Relaxed structures: amorphous SiO2/HfO2 with an oxide layer of 50% Nb and 50% Pa

Each slab has the added oxide between SiO2 below and HfO2 above. Learned potentials melted, quenched and relaxed it. DFT then relaxed only its middle, for up to 12 steps.

A slab (Hf24Nb4O116Pa4Si24), relaxed in r2SCAN:
172
Lattice="10.5 0 0 0 10.5 0 0 0 30" pbc="T T F"
O 4.05 3.231 5.455
O 6.595 4.036 5.527
O 1.349 4.02 5.707
O 7.47 6.649 5.718
O 6.12 1.372 5.864
O 3.249 5.728 5.938
O 5.039 7.69 5.873
Si 5.555 2.891 6.04
O 9.084 4.483 6.126
O 6.96 9.418 6.075
Si 2.902 4.169 6.188
Si 7.578 5.099 6.292
Si 6.583 7.89 6.354
O 8.576 0.774 6.546
Si 0.034 3.964 6.692
Si 3.808 7.034 6.702
Si 7.029 0.372 6.801
O 2.605 8.134 6.811
O 0.534 10.145 7.044
O 0.008 2.388 7.08
Si 9.966 0.881 7.356
O 5.448 2.96 7.646
Si 1.488 8.949 7.697
O 2.979 3.756 7.779
O 6.995 5.216 7.827
O 0.316 5.029 7.883
O 6.71 7.757 7.979
O 4.504 6.445 8.076
O 0.514 7.755 8.253
O 6.599 0.377 8.425
Si 6.077 6.374 8.546
Si 4.164 3.02 8.603
O 2.411 9.719 8.783
O 9.461 0.794 8.886
Si 0.559 6.25 8.894
O 3.743 1.508 9.011
Si 3.335 0.131 9.747
O 1.84 5.841 9.821
Si 6.106 0.127 9.9
O 9.751 6.3 9.861
O 4.714 9.79 9.944
O 4.585 3.744 10.005
O 6.287 6.416 10.16
Si 9.845 0.944 10.425
O 0.661 1.843 10.508
O 5.852 1.528 10.612
O 7.28 9.858 10.691
O 7.06 3.76 10.954
Si 5.614 3.04 11.069
O 2.779 0.55 11.241
O 10.167 10.008 11.2
O 8.656 1.677 11.276
O 9.601 4.07 11.283
Si 9.678 5.678 11.34
Si 1.926 5.334 11.375
O 2.003 3.728 11.649
Si 6.772 6.557 11.697
Si 8.343 3.189 11.769
O 8.341 6.234 12.036
Nb 1.76 1.905 12.13
O 3.247 5.917 12.059
O 0.589 5.961 12.098
Si 7.105 9.599 12.271
O 6.65 8.039 12.355
O 5.16 2.975 12.598
O 5.901 5.628 12.696
Si 10.023 10.167 12.819
O 5.879 10.337 12.987
O 0.21 1.137 13.114
O 8.44 9.982 13.119
O 8.076 3.377 13.36
O 3.61 8.222 13.605
O 2.82 2.004 13.694
Nb 3.962 6.397 13.752
O 0.215 9.16 13.886
Hf 4.562 2.56 14.424
Hf 6.715 4.961 14.563
O 4.677 4.596 14.748
O 5.538 6.986 14.701
Pa 5.163 9.258 14.731
O 0.358 3.104 15.125
O 5.23 0.865 15.369
Pa 9.109 2.69 15.424
O 8.647 5.062 15.354
O 2.969 6.235 15.37
O 6.627 3.167 15.532
Si 0.014 8.949 15.483
O 6.894 9.123 15.668
O 9.207 8.037 15.857
O 2.599 0.42 16.134
O 1.35 8.343 16.104
O 7.846 1.11 16.268
O 10.134 10.313 16.374
O 6.609 5.855 16.514
O 4.099 2.75 16.555
O 4.315 8.367 16.651
Nb 8.499 6.318 16.846
Pa 4.303 6.061 17
O 0.07 6.153 17.001
Si 3.102 1.596 17.132
Hf 6.082 1.762 17.113
Hf 8.207 9.684 17.07
Hf 2.607 9.233 17.25
O 9.533 2.603 17.716
O 1.846 2.255 17.918
O 2.523 4.979 17.98
O 6.586 0.013 18.13
O 8.018 7.8 18.134
O 4.121 0.783 18.154
O 8.609 5.315 18.393
Hf 0.174 0.956 18.508
Nb 1.034 6.231 18.502
O 2.673 7.436 18.456
O 6.875 3.021 18.569
O 5.087 6.323 18.83
O 1.788 10.213 18.798
O 8.983 10.43 18.905
O 4.339 3.564 19.407
Hf 9.053 3.448 19.514
O 0.352 4.667 19.503
O 10.429 7.307 19.605
Pa 2.297 3.565 19.763
O 0.093 2.178 20.008
Hf 8.545 6.936 19.999
O 5.148 9.041 20.023
Hf 7.13 10.462 20.037
Hf 3.716 0.02 20.149
Hf 3.963 7.326 20.235
O 5.456 1.232 20.433
Hf 5.986 3.129 20.367
O 7.845 1.942 20.634
O 2.74 5.54 20.638
O 2.695 1.696 20.719
O 7.791 5.05 20.658
O 7.79 8.659 20.689
O 2.722 8.794 20.742
O 3.998 0.005 22.328
O 9.247 0.006 22.321
O 3.996 3.502 22.328
O 9.245 3.503 22.323
O 3.993 7 22.322
O 9.243 7.001 22.317
O 1.468 0.005 22.522
O 6.715 0.001 22.518
O 1.465 3.503 22.522
O 6.714 3.5 22.521
O 1.462 7.003 22.511
O 6.713 7.002 22.511
Hf 2.582 1.754 22.812
Hf 7.831 1.751 22.805
Hf 2.579 5.254 22.806
Hf 7.829 5.252 22.8
Hf 2.579 8.752 22.804
Hf 7.829 8.751 22.798
Hf 10.493 0.001 23.909
Hf 5.243 3.501 23.914
Hf 10.49 3.502 23.911
Hf 5.242 6.999 23.906
Hf 10.49 7.002 23.903
Hf 5.244 10.499 23.913
O 6.388 1.749 24.332
O 1.136 1.753 24.336
O 3.945 1.755 24.292
O 9.194 1.754 24.283
O 1.135 5.255 24.33
O 3.943 5.255 24.284
O 6.387 5.253 24.328
O 9.192 5.257 24.279
O 1.137 8.749 24.328
O 6.389 8.748 24.328
O 3.945 8.75 24.278
O 9.194 8.753 24.273

A slab (Hf24Nb4O116Pa4Si24), relaxed in r2SCAN:
172
Lattice="10.5 0 0 0 10.5 0 0 0 30" pbc="T T F"
O 5.556 5.339 5.324
O 2.915 6.08 5.351
O 4.749 7.971 5.445
O 3.831 10.454 5.364
O 6.627 9.704 5.468
O 1.243 9.675 5.598
Si 4.431 6.442 5.83
O 7.293 3.114 5.876
O 9.223 9.119 5.866
Si 5.069 9.499 5.903
O 1.045 4.351 5.985
O 0.517 7.113 5.983
Si 2.395 0.167 6.162
O 1.891 1.73 6.217
Si 1.555 5.878 6.241
O 9.864 2.401 6.288
Si 6.113 4.17 6.323
Si 0.204 8.68 6.375
Si 7.862 9.688 6.544
Si 0.844 2.901 6.721
O 4.822 3.277 6.795
Si 8.362 2.306 6.854
O 8.015 0.734 7.033
O 4.457 6.346 7.444
O 5.171 9.845 7.502
O 2.683 10.059 7.649
O 6.718 4.893 7.661
O 1.917 5.953 7.822
O 7.599 8.615 7.759
O 0.293 8.938 7.982
O 8.348 3.036 8.325
O 0.941 3.118 8.335
Si 4.509 2.993 8.375
Si 3.371 5.82 8.507
Si 4.021 10.445 8.484
O 3.85 1.557 8.574
Si 7.117 3.914 8.905
O 3.652 4.265 8.924
O 5.892 2.906 9.202
Si 7.693 8.403 9.372
Si 10.372 9.38 9.448
O 9.631 0.346 9.555
O 3.439 6.769 9.798
Si 0.881 3.071 9.937
O 6.896 7.107 9.869
O 9.25 8.29 9.893
O 4.149 9.851 9.948
O 7.047 9.645 10.177
O 7.435 4.666 10.289
O 1.199 9.556 10.368
O 1.772 1.785 10.46
O 9.881 2.775 10.525
O 1.31 4.53 10.472
Si 9.427 1.282 10.881
Si 6.812 5.972 11.028
Si 1.534 0.388 11.271
O 5.249 5.8 11.438
Si 3.885 6.678 11.351
O 7.965 1.127 11.56
Si 4.197 9.736 11.563
Si 7.135 10.182 11.703
Si 1.257 5.259 11.933
O 4.151 8.168 11.931
O 0.046 0.659 11.984
O 2.863 0.021 12.114
O 5.574 10.381 12.144
O 2.676 6.003 12.177
O 10.487 6.238 12.155
O 7.639 6.323 12.373
O 8.073 9.391 12.761
O 1.128 4.018 12.96
O 9.343 2.639 13.508
Pa 9.166 7.005 13.679
Si 0.039 3.564 14.049
Pa 9.178 0.596 14.229
O 0.416 7.495 14.545
O 0.575 10.276 14.58
O 9.966 4.861 14.836
O 7.168 1.248 14.918
O 0.93 2.514 14.95
O 8.94 9.056 15.273
O 8.22 6.595 15.594
O 5.835 8.233 15.886
O 2.83 8.68 16.101
Pa 0.784 8.882 16.14
O 9.33 1.31 16.217
Nb 7.376 1.893 16.64
O 8.008 3.7 16.704
Nb 1.213 2.09 16.753
Hf 9.237 5.223 16.813
O 2.721 3.183 16.859
O 3.785 6.36 16.951
Pa 7.739 8.485 17.03
O 1.32 0.227 17.147
Nb 4.417 8.172 17.052
O 0.754 6.336 17.154
O 5.678 2.518 17.276
O 4.616 10.178 17.319
O 0.148 3.525 17.394
Hf 2.371 5.08 17.447
O 7.066 0.208 17.689
O 9.592 9.425 17.791
O 8.909 7.003 18.013
O 6.208 7.955 18.405
Nb 5.311 0.205 18.928
O 1.232 1.731 19.015
O 3.688 4.775 18.984
O 9.272 4.867 19.017
O 3.895 1.515 19.099
O 9.188 1.566 19.134
Hf 5.175 3.357 19.062
O 1.083 8.522 19.072
O 4.018 8.639 19.111
O 1.266 4.965 19.223
Hf 0.11 6.721 19.316
Hf 0.126 10.426 19.258
Hf 10.454 3.25 19.55
O 6.611 4.522 19.495
O 6.33 1.803 19.745
O 6.737 9.936 20.225
Hf 5.831 8.088 20.475
Hf 2.64 8.557 20.6
Hf 7.978 1.161 20.697
Hf 2.71 1.555 20.703
Hf 8.031 5.154 20.679
O 1.66 10.341 20.696
Hf 2.725 4.976 20.759
O 1.77 6.772 20.751
O 1.575 3.254 20.945
O 7.141 6.847 20.923
O 9.446 10.285 20.941
O 4.155 3.273 21.037
O 9.628 6.49 21.004
O 4.203 10.212 21.029
O 9.015 3.198 21.069
O 4.254 6.88 21.08
O 0.609 1.474 22.668
O 5.859 1.474 22.666
O 0.611 4.975 22.67
O 5.861 4.976 22.668
O 0.613 8.469 22.673
O 5.861 8.472 22.669
O 3.333 1.482 22.862
O 8.582 1.473 22.86
O 3.331 4.985 22.864
O 8.583 4.977 22.864
O 3.333 8.48 22.863
O 8.585 8.474 22.863
Hf 4.448 3.233 23.15
Hf 4.448 10.23 23.15
Hf 9.698 3.226 23.151
Hf 4.45 6.731 23.152
Hf 9.702 6.726 23.155
Hf 9.699 10.225 23.151
Hf 1.862 1.481 24.252
Hf 7.11 1.474 24.251
Hf 1.862 4.981 24.256
Hf 7.113 4.975 24.253
Hf 1.865 8.479 24.257
Hf 7.114 8.474 24.253
O 0.566 3.231 24.626
O 5.816 3.229 24.624
O 0.571 6.725 24.631
O 5.821 6.726 24.626
O 0.567 10.231 24.625
O 5.815 10.229 24.625
O 3.009 3.232 24.676
O 8.258 3.223 24.674
O 3.014 6.733 24.683
O 8.263 6.726 24.681
O 3.009 10.232 24.675
O 8.258 10.224 24.675

A slab (Hf24Nb4O116Pa4Si24), relaxed in r2SCAN:
172
Lattice="10.5 0 0 0 10.5 0 0 0 30" pbc="T T F"
O 7.792 6.409 5.387
O 9.318 0.576 5.5
O 6.5 4.325 5.54
O 5.131 6.697 5.495
O 0.735 9.336 5.524
O 4.4 3.028 5.577
O 9.634 3.344 5.671
O 7.236 1.981 5.825
O 1.735 3.892 5.762
O 2.828 7.731 5.784
O 10.344 5.91 5.878
Si 6.416 5.857 5.961
Si 5.953 2.95 6.142
O 9.013 8.357 6.14
Si 8.843 1.992 6.161
Si 9.833 9.723 6.237
Si 0.259 4.372 6.281
Si 9.035 6.769 6.342
Si 2.049 9.017 6.382
Si 3.193 3.701 6.49
O 2.794 10.474 6.489
Si 3.943 6.858 6.597
O 3.531 5.275 6.971
O 3.059 2.506 7.612
O 6.294 5.914 7.591
O 9.304 1.963 7.729
O 5.747 2.725 7.731
Si 2.815 0.906 7.842
O 4.352 7.884 7.834
O 9.842 10.011 7.837
O 0.318 4.396 7.909
O 8.743 6.346 7.915
O 1.593 8.544 7.864
O 1.346 0.961 8.533
Si 10.226 0.905 8.564
O 3.918 0.04 8.727
Si 7.461 5.685 8.693
O 7.516 4.09 9.01
Si 4.03 8.917 9.107
Si 6.268 3.075 9.207
Si 0.948 4.836 9.326
O 1.032 6.441 9.406
Si 1.318 8.013 9.356
O 2.436 4.253 9.507
O 5.104 3.972 9.869
O 6.725 1.711 9.97
O 2.742 8.424 10.009
O 0.056 8.735 10.031
O 9.929 1.185 10.11
O 7.24 6.491 10.072
O 5.213 8.833 10.185
O 0.003 4.293 10.547
Si 3.67 4.271 10.561
O 8.083 9.796 10.572
Si 7.243 0.645 11.084
Si 9.422 8.99 11.141
O 3.622 5.727 11.291
O 3.487 3.081 11.61
Si 7.489 6.875 11.627
Si 9.861 1.086 11.72
O 8.979 7.556 11.748
Si 5.396 9.061 11.781
O 5.942 0.114 11.912
O 8.305 1.363 12.08
Si 0.006 3.867 12.104
O 6.52 8.008 12.21
O 10.161 10.049 12.18
O 0.307 2.23 12.369
O 7.202 5.617 12.566
O 3.057 0.787 12.676
O 9.047 3.951 12.79
O 4.178 8.755 12.792
O 6.394 3.086 12.871
O 1.135 4.553 13.008
Hf 4.489 2.477 13.166
Pa 3.023 6.373 13.238
Si 7.501 4.191 13.262
O 1.825 7.965 13.303
O 4.412 4.669 13.776
Pa 2.744 9.979 14.055
O 4.739 0.858 14.496
O 3.109 2.871 14.651
O 1.396 0.894 14.948
O 7.545 4.338 14.897
Pa 1.113 3.025 14.999
O 2.185 5.436 15.128
O 4.352 6.873 15.073
Pa 4.175 4.621 15.929
O 10.293 4.976 15.926
O 2.038 8.026 16.03
O 9.881 2.402 16.12
O 5.407 2.888 16.108
O 3.921 9.787 16.195
Nb 4.944 1.025 16.414
Nb 8.588 4.399 16.514
Hf 3.854 7.854 16.715
Hf 1.063 6.42 16.753
O 2.199 3.595 16.853
O 9.924 7.653 16.869
O 6.468 0.179 17.02
O 5.339 5.92 17.324
O 8.021 5.752 17.402
O 9.053 10.135 17.383
O 2.953 6.034 17.538
Hf 9.697 1.463 17.911
O 4.038 1.463 18
O 8.474 3.165 18.095
Nb 9.925 8.677 18.369
O 1.213 7.947 18.606
O 0.912 2.271 18.684
O 0.674 5.387 18.733
O 4.239 3.888 18.778
Hf 2.085 3.973 18.818
O 4.448 7.957 18.752
O 8.027 8.274 18.83
Hf 7.163 10.106 18.765
Nb 4.585 5.798 19.075
O 0.16 10.39 19.271
O 8.178 1.122 19.354
O 5.55 0.207 19.766
Hf 4.444 1.959 19.951
Hf 8.118 3.162 20.138
O 8.602 5.067 20.124
O 2.881 5.574 20.101
O 6.058 5.792 20.108
Hf 1.238 6.801 20.237
O 3.042 0.301 20.321
Hf 7.833 6.814 20.296
Hf 1.194 1.175 20.383
Hf 4.357 9.142 20.358
O 9.828 7.713 20.494
O 2.609 2.807 20.605
O 6.165 2.835 20.683
O 9.9 2.595 20.812
O 2.655 8.15 20.84
O 6.253 8.348 20.792
O 0.986 1.518 22.411
O 4.483 1.519 22.411
O 7.984 1.52 22.413
O 0.985 6.769 22.403
O 4.486 6.77 22.403
O 7.987 6.77 22.405
O 0.986 4.045 22.601
O 4.482 4.045 22.598
O 7.984 4.046 22.601
O 0.985 9.296 22.601
O 4.49 9.298 22.6
O 7.989 9.299 22.597
Hf 2.734 2.928 22.893
Hf 6.233 2.93 22.89
Hf 9.734 2.93 22.892
Hf 2.738 8.182 22.884
Hf 6.238 8.182 22.884
Hf 9.736 8.181 22.886
Hf 0.986 0.265 23.995
Hf 4.488 0.265 23.994
Hf 7.987 0.266 23.994
Hf 0.987 5.517 23.988
Hf 4.484 5.518 23.986
Hf 7.985 5.518 23.988
O 2.733 1.558 24.369
O 6.231 1.562 24.367
O 9.737 1.56 24.367
O 2.736 4.368 24.418
O 6.233 4.372 24.412
O 9.734 4.37 24.416
O 2.734 6.81 24.356
O 6.236 6.813 24.358
O 9.738 6.811 24.36
O 2.738 9.616 24.414
O 6.24 9.618 24.416
O 9.734 9.617 24.419

A slab (Hf24Nb4O116Pa4Si24), relaxed in r2SCAN:
172
Lattice="10.5 0 0 0 10.5 0 0 0 30" pbc="T T F"
O 3.676 7.601 5.258
O 3.082 10.198 5.391
O 2.661 4.949 5.548
O 5.307 5.463 5.473
O 2.122 2.226 5.554
O 0.123 4.007 5.749
O 5.762 9.239 5.764
Si 3.829 6.07 5.855
Si 4.127 9.036 5.937
O 0.396 0.261 5.982
O 7.866 4.524 6.007
O 7.292 7.121 5.998
Si 1.979 0.696 6.13
O 8.884 2.026 6.107
Si 1.704 3.715 6.111
O 8.358 9.813 6.061
Si 9.169 3.607 6.432
Si 6.698 5.622 6.354
Si 7.172 8.71 6.43
Si 9.377 0.523 6.56
O 3.804 6.419 7.438
O 4.008 9.13 7.553
O 2.336 0.606 7.725
O 1.901 3.538 7.714
O 6.119 5.39 7.905
O 9.402 3.874 8.017
O 7.287 8.563 8.064
O 9.405 0.626 8.187
O 8.967 6.445 8.301
Si 3.455 10.267 8.549
Si 4.685 5.792 8.629
Si 9.754 5.168 8.922
O 0.86 5.498 8.974
Si 8.414 7.812 8.975
O 4.608 0.813 9.072
Si 1.996 4.317 9.105
O 3.574 4.723 9.282
O 9.7 8.833 9.275
Si 9.837 10.447 9.584
O 2.833 9.474 9.823
O 5.021 6.686 9.92
O 0.701 0.7 10.049
O 1.37 3.339 10.23
O 9.277 4.944 10.449
O 7.72 7.574 10.387
Si 4.572 1.101 10.668
O 8.802 0.213 10.836
Si 1.501 1.868 10.903
O 3.118 1.721 10.964
O 5.802 2.071 11.005
Si 3.223 9.328 11.407
Si 4.67 6.748 11.506
O 4.634 10.193 11.511
O 3.422 7.745 11.733
O 7.614 3.724 11.975
Si 8.807 4.821 11.98
Si 7.474 7.543 11.961
O 4.54 5.277 12.191
Si 6.626 2.505 12.321
O 5.918 7.413 12.261
O 0.907 1.848 12.39
O 2.145 9.987 12.38
Si 8.411 10.484 12.373
O 8.338 6.291 12.515
O 7.811 8.979 12.66
O 7.406 1.171 12.851
O 9.956 4.303 12.974
O 5.548 3.098 13.388
O 9.58 10.348 13.495
Si 5.114 4.658 13.588
Hf 0.977 0.389 13.736
O 6.285 5.482 14.349
Si 0.067 3.739 14.35
O 1.667 3.719 14.399
O 1.406 8.891 14.529
O 10.157 2.208 14.762
O 4.015 4.871 14.76
O 6.755 7.879 15.349
O 3.853 7.943 15.482
Pa 8.255 9.13 15.511
O 9.994 4.733 15.58
O 9.773 7.541 15.648
O 1.689 0.605 15.708
Nb 2.497 9.082 15.923
O 6.596 0.244 16.002
O 4.146 2.05 15.992
Hf 2.825 3.8 16.008
Pa 5.425 6.289 16.159
O 1.925 5.772 16.279
O 9.633 10.277 16.424
Nb 0.19 6.205 16.554
Hf 10.454 1.608 16.675
Nb 5.198 0.918 16.948
O 8.556 2.441 16.976
O 7.177 5.213 17.111
O 1.222 3.2 17.213
O 1.455 8.282 17.306
O 4.02 9.989 17.332
O 4.299 4.428 17.355
O 7.907 8.486 17.674
O 4.996 7.375 17.883
Pa 7.661 3.606 18.288
O 5.714 2.18 18.386
O 10.424 6.496 18.459
O 10.369 1.66 18.767
O 6.123 10.201 19.03
O 2.744 2.084 19.09
Hf 4.241 3.571 19.231
O 2.522 4.71 19.244
Hf 4.518 8.823 19.187
O 9.428 10.027 19.187
Hf 0.975 3.299 19.316
O 9.59 4.242 19.278
Pa 0.59 8.658 19.269
O 6.035 4.594 19.411
Nb 7.766 8.957 19.404
O 2.571 9.615 19.432
O 6.377 7.863 20.14
O 9.04 7.741 20.193
O 7.845 2.088 20.25
O 4.017 7.229 20.383
Hf 9.635 1.013 20.619
Hf 9.689 5.851 20.552
Hf 2.67 0.822 20.667
Hf 6.13 1.013 20.671
O 1.028 7.263 20.744
O 4.486 2.116 20.828
Hf 2.571 5.965 20.779
Hf 5.937 6.038 20.758
O 0.918 2.079 20.98
O 7.835 5.273 21.145
O 0.725 10.061 21.097
O 4.448 10.064 21.099
O 0.825 4.74 21.166
O 4.29 4.788 21.192
O 7.809 10.168 21.158
O 2.593 0.753 22.812
O 6.093 0.756 22.806
O 9.584 0.755 22.808
O 2.595 6.005 22.816
O 6.098 6.008 22.818
O 9.586 6.006 22.82
O 2.598 3.476 23.005
O 6.094 3.479 23.01
O 9.593 3.479 23.008
O 2.596 8.726 23.008
O 6.099 8.726 23.011
O 9.595 8.726 23.008
Hf 0.846 4.593 23.297
Hf 4.346 4.592 23.299
Hf 7.844 4.596 23.302
Hf 0.845 9.841 23.293
Hf 4.348 9.84 23.292
Hf 7.846 9.842 23.292
Hf 2.595 2.003 24.395
Hf 6.094 2.002 24.395
Hf 9.592 2.005 24.394
Hf 2.597 7.256 24.4
Hf 6.098 7.255 24.404
Hf 9.595 7.256 24.404
O 0.838 0.708 24.765
O 4.348 0.706 24.765
O 7.841 0.709 24.766
O 0.846 3.149 24.817
O 4.343 3.148 24.824
O 7.844 3.151 24.824
O 0.847 5.959 24.772
O 4.346 5.958 24.774
O 7.843 5.959 24.782
O 0.846 8.402 24.822
O 4.347 8.4 24.822
O 7.848 8.404 24.826

A slab (Hf24Nb4O116Pa4Si24), relaxed in r2SCAN:
172
Lattice="10.5 0 0 0 10.5 0 0 0 30" pbc="T T F"
O 2.317 4.683 5.29
O 4.77 3.497 5.483
O 10.159 4.002 5.452
O 4.715 6.122 5.561
O 7.372 3.883 5.842
Si 3.841 4.795 5.882
O 1.594 2.268 6.064
Si 1.159 3.825 6.078
O 6.919 7.622 6.094
O 6.469 1.469 6.316
O 2.811 0.039 6.436
Si 6.066 3.047 6.366
Si 8.874 3.632 6.404
O 8.157 9.908 6.437
Si 5.41 7.195 6.57
O 4.389 8.449 6.638
O 8.982 2.022 6.697
O 9.612 7.793 6.851
Si 7.846 0.887 6.993
Si 8.081 8.376 6.978
Si 2.26 1.358 7.212
Si 3.17 9.232 7.329
O 3.602 4.779 7.481
O 1.856 8.238 7.496
O 1.033 4.197 7.665
O 8.996 4.578 7.726
O 5.712 3.369 7.938
O 3.384 2.216 8.025
Si 0.318 7.854 7.971
O 5.585 6.609 8.085
O 1.217 0.791 8.315
Si 4.162 3.597 8.424
O 7.567 8.204 8.537
O 7.768 0.681 8.578
Si 10.361 4.846 8.579
O 0.245 6.421 8.745
O 3.718 9.927 8.706
O 10.392 9.069 8.948
Si 6.689 7.028 9.184
Si 0.543 10.441 9.547
O 7.699 5.879 9.667
O 5.577 0.791 9.837
Si 7.068 1.355 9.873
O 7.326 2.939 10.012
O 4.098 3.763 9.996
Si 4.155 0.088 10.124
O 9.98 1.005 10.143
O 10.081 4.28 10.062
O 5.826 7.518 10.455
O 3.205 1.324 10.66
O 1.311 9.894 10.939
Pa 8.212 4.503 11.146
Si 3.797 2.73 11.216
O 4.27 9.52 11.336
O 7.701 0.886 11.355
O 3.882 5.968 11.532
Si 9.332 0.992 11.616
Si 5.372 6.604 11.703
O 5.166 2.408 12.007
O 6.48 5.483 11.984
O 2.816 3.577 12.197
O 9.635 10.096 12.347
Si 0.682 9.631 12.45
O 9.819 2.254 12.479
O 9.49 5.718 12.555
Si 3.208 5.065 12.71
O 0.624 8.084 12.929
Si 4.685 9.18 12.87
O 5.23 7.626 12.988
O 7.738 3.437 13.17
O 1.938 5.801 13.338
O 5.827 10.164 13.411
Pa 6.436 1.674 13.525
O 1.282 0.053 13.662
Nb 0.18 6.408 13.71
O 3.398 9.276 13.802
O 4.347 4.978 13.873
Hf 9.303 2.933 14.349
O 8.154 1.378 14.704
O 5.024 2.469 14.821
O 0.247 4.398 14.756
Si 2.404 10.109 14.768
Nb 5.167 6.141 15.112
O 6.981 6.555 15.116
O 9.709 6.837 15.265
O 3.134 0.834 15.491
O 4.075 7.507 15.566
O 8.14 4.056 15.668
O 1.793 9.166 15.943
Si 3.938 2.159 15.994
O 2.792 3.272 16.179
Nb 8.37 5.734 16.259
Hf 1.207 4.315 16.511
O 5.046 5.28 16.732
O 1.921 6.125 16.713
O 0.015 2.547 16.896
Hf 2.787 7.849 17.036
O 4.817 2.017 17.329
O 9.937 5.231 17.47
O 4.457 9.178 17.559
O 7.396 5.99 17.799
O 3.778 7.1 18.769
Pa 0.072 2.119 18.868
O 1.247 4.097 18.895
Pa 5.396 5.678 18.855
O 1.351 7.744 18.938
O 9.272 0.348 18.973
O 1.34 0.355 19.025
O 4.013 3.994 18.996
O 6.492 0.423 19.058
O 6.599 3.813 19.075
O 9.303 7.662 19.113
O 4.02 0.559 19.249
Hf 0.06 6.016 19.176
O 6.331 7.788 19.2
Nb 5.186 9.442 19.165
Hf 5.147 2.251 19.253
Hf 10.474 9.285 19.555
O 9.001 2.441 20.337
O 9.092 5.488 20.401
Hf 2.669 4.049 20.544
Hf 2.632 0.54 20.631
Hf 7.845 0.51 20.567
Hf 2.73 7.403 20.577
Hf 7.808 7.599 20.568
O 3.852 9.108 20.618
Hf 7.77 4.003 20.667
O 1.225 2.22 20.912
O 3.747 2.346 20.863
O 3.835 5.725 20.862
O 1.264 5.839 20.935
O 6.604 5.802 20.984
O 9.055 9.309 20.983
O 6.538 2.189 21.073
O 1.306 9.264 21.091
O 6.573 9.336 21.083
O 2.429 0.519 22.703
O 7.68 0.512 22.712
O 2.427 4.021 22.708
O 7.678 4.018 22.711
O 2.422 7.528 22.706
O 7.674 7.517 22.71
O 5.154 0.518 22.904
O 10.403 0.52 22.898
O 5.154 4.019 22.905
O 10.402 4.021 22.899
O 5.149 7.519 22.902
O 10.398 7.521 22.899
Hf 1.019 2.27 23.189
Hf 6.269 2.268 23.197
Hf 1.016 5.772 23.19
Hf 6.266 5.771 23.196
Hf 1.018 9.271 23.188
Hf 6.268 9.269 23.195
Hf 3.682 0.517 24.289
Hf 8.937 0.516 24.291
Hf 3.682 4.018 24.292
Hf 8.934 4.018 24.292
Hf 3.679 7.52 24.29
Hf 8.932 7.519 24.292
O 2.39 2.271 24.66
O 4.831 2.268 24.718
O 7.643 2.271 24.667
O 10.083 2.268 24.712
O 2.387 5.774 24.661
O 4.827 5.769 24.718
O 7.641 5.771 24.666
O 10.081 5.769 24.715
O 2.389 9.275 24.661
O 4.83 9.267 24.717
O 7.641 9.268 24.668
O 10.083 9.269 24.715
